Relaxed structures: ZnO/Mg0.25Cd0.0625Zn0.6875O on ZnO(0001)

Each layer is strained to the substrate's lattice, and an alloy is one quasirandom cell.

A superlattice of the two layers (CdMg6O48Zn41), relaxed in r2SCAN:
96
Lattice="6.456 0 0 -3.228 5.5911 0 0 0 31.4564" pbc="T T T"
O 0.001 1.875 0.626
O 3.227 1.875 0.625
O -1.614 4.668 0.601
O 1.615 4.667 0.618
Zn 1.615 0.934 1.263
Zn 4.842 0.938 1.264
Zn -0.002 3.743 1.269
Zn 3.232 3.742 1.269
O 1.62 0.927 3.239
O 4.848 0.928 3.24
O 0.005 3.725 3.243
O 3.235 3.724 3.243
Zn 0.007 1.858 3.877
Zn 3.234 1.858 3.877
Zn -1.608 4.656 3.882
Zn 1.621 4.655 3.878
O 0.007 1.852 5.855
O 3.235 1.852 5.855
O -1.607 4.647 5.859
O 1.621 4.648 5.856
Zn 1.621 0.92 6.498
Zn 4.849 0.919 6.497
Zn 0.008 3.714 6.498
Zn 3.234 3.714 6.498
O 1.62 0.914 8.475
O 4.848 0.914 8.476
O 0.006 3.71 8.476
O 3.233 3.71 8.476
Zn 0.006 1.845 9.115
Zn 3.234 1.845 9.115
Zn -1.608 4.641 9.114
Zn 1.62 4.641 9.117
O 0.003 1.843 11.093
O 3.229 1.843 11.093
O -1.612 4.638 11.091
O 1.616 4.638 11.096
Zn 1.616 0.909 11.733
Zn 4.844 0.911 11.732
Zn 0 3.706 11.733
Zn 3.232 3.705 11.734
O 1.613 0.912 13.711
O 4.841 0.916 13.709
O -0.004 3.708 13.712
O 3.23 3.708 13.712
Zn 1.613 4.641 14.339
Zn 0 1.844 14.352
Zn 3.226 1.844 14.353
Zn -1.615 4.642 14.361
O -0.003 1.848 16.328
O 3.221 1.848 16.329
O 1.61 4.648 16.314
O -1.618 4.651 16.339
Zn 1.608 0.926 16.985
Zn 4.837 0.916 16.963
Zn 0.003 3.712 16.959
Zn 3.216 3.712 16.958
O 4.839 0.901 18.935
O 0.008 3.743 18.929
O 3.212 3.745 18.928
O 1.61 0.916 18.968
Zn -0.017 1.882 19.547
Zn 3.238 1.882 19.542
Mg -1.618 4.628 19.535
Mg 1.61 4.642 19.583
O -0.119 1.933 21.515
O 3.34 1.935 21.507
O -1.617 4.536 21.481
O 1.61 4.691 21.567
Mg 4.834 0.95 22.216
Zn 0.005 3.746 22.225
Zn 3.216 3.744 22.22
Cd 1.615 0.935 22.283
O 4.855 0.967 24.194
O -0.003 3.735 24.22
O 3.226 3.747 24.215
O 1.598 0.957 24.456
Mg -0.032 1.901 24.919
Zn 3.259 1.889 24.91
Zn -1.611 4.646 24.918
Zn 1.605 4.695 24.855
O 1.608 4.689 26.843
O -0.022 1.898 26.871
O 3.235 1.894 26.883
O -1.619 4.668 26.894
Zn 1.601 0.964 27.484
Zn 4.84 0.956 27.526
Zn 0.007 3.751 27.524
Zn 3.21 3.752 27.518
O 1.609 0.939 29.468
O 4.839 0.934 29.494
O 0.002 3.763 29.492
O 3.219 3.763 29.489
Zn 0.001 1.892 30.099
Zn 3.219 1.891 30.097
Mg -1.618 4.672 30.092
Mg 1.611 4.669 30.115
